Relaxed crystal structures

Ni2Sb (P4/nmm), relaxed in r2SCAN:
{"group": "P4/nmm", "origin": 1, "cell": {"a": 3.785, "c": 6.014}, "sites": [["Ni", "2a", 0, 0, 0], ["Ni", "2c", 0, 0.5, 0.2821], ["Sb", "2c", 0, 0.5, 0.7046]]}

Ni2Se (P4/nmm), relaxed in revTPSS:
{"group": "P4/nmm", "origin": 1, "cell": {"a": 3.627, "c": 5.774}, "sites": [["Ni", "2a", 0, 0, 0], ["Ni", "2c", 0, 0.5, 0.3043], ["Se", "2c", 0, 0.5, 0.7164]]}

Ni2Sn (P4/nmm), relaxed in r2SCAN:
{"group": "P4/nmm", "origin": 1, "cell": {"a": 3.727, "c": 6.133}, "sites": [["Ni", "2a", 0, 0, 0], ["Ni", "2c", 0, 0.5, 0.2657], ["Sn", "2c", 0, 0.5, 0.6863]]}

Ni2Sn (I4/mmm), relaxed in r2SCAN:
{"group": "I4/mmm", "cell": {"a": 3.743, "c": 12.191}, "sites": [["Ni", "4c", 0, 0.5, 0], ["Ni", "4e", 0, 0, 0.1315], ["Sn", "4e", 0, 0, 0.3428]]}

Ni2Ge (P4/nmm), relaxed in revTPSS:
{"group": "P4/nmm", "origin": 1, "cell": {"a": 3.462, "c": 5.953}, "sites": [["Ni", "2a", 0, 0, 0], ["Ni", "2c", 0, 0.5, 0.3461], ["Ge", "2c", 0, 0.5, 0.7315]]}

Ni2Sb (R-3m), relaxed in r2SCAN:
{"group": "R-3m", "cell": {"a": 4.177, "c": 26.223}, "sites": [["Sb", "3a", 0, 0, 0], ["Ni", "6c", 0, 0, 0.1028], ["Sb", "6c", 0, 0, 0.2099], ["Ni", "6c", 0, 0, 0.307], ["Ni", "6c", 0, 0, 0.4038]]}

Ni2Sb (C2/m), relaxed in revTPSS:
{"group": "C2/m", "cell": {"a": 18.475, "b": 4.068, "c": 7.083, "beta": 97.97}, "sites": [["Ni", "4i", 0.0675, 0, 0.214], ["Ni", "4i", 0.1497, 0, 0.5535], ["Ni", "4i", 0.2228, 0, 0.8826], ["Ni", "4i", 0.2886, 0, 0.5593], ["Ni", "4i", 0.3675, 0, 0.9101], ["Ni", "4i", 0.3527, 0, 0.2494], ["Sb", "4i", 0.0737, 0, 0.8553], ["Sb", "4i", 0.2115, 0, 0.2313], ["Sb", "4i", 0.4306, 0, 0.5847]]}
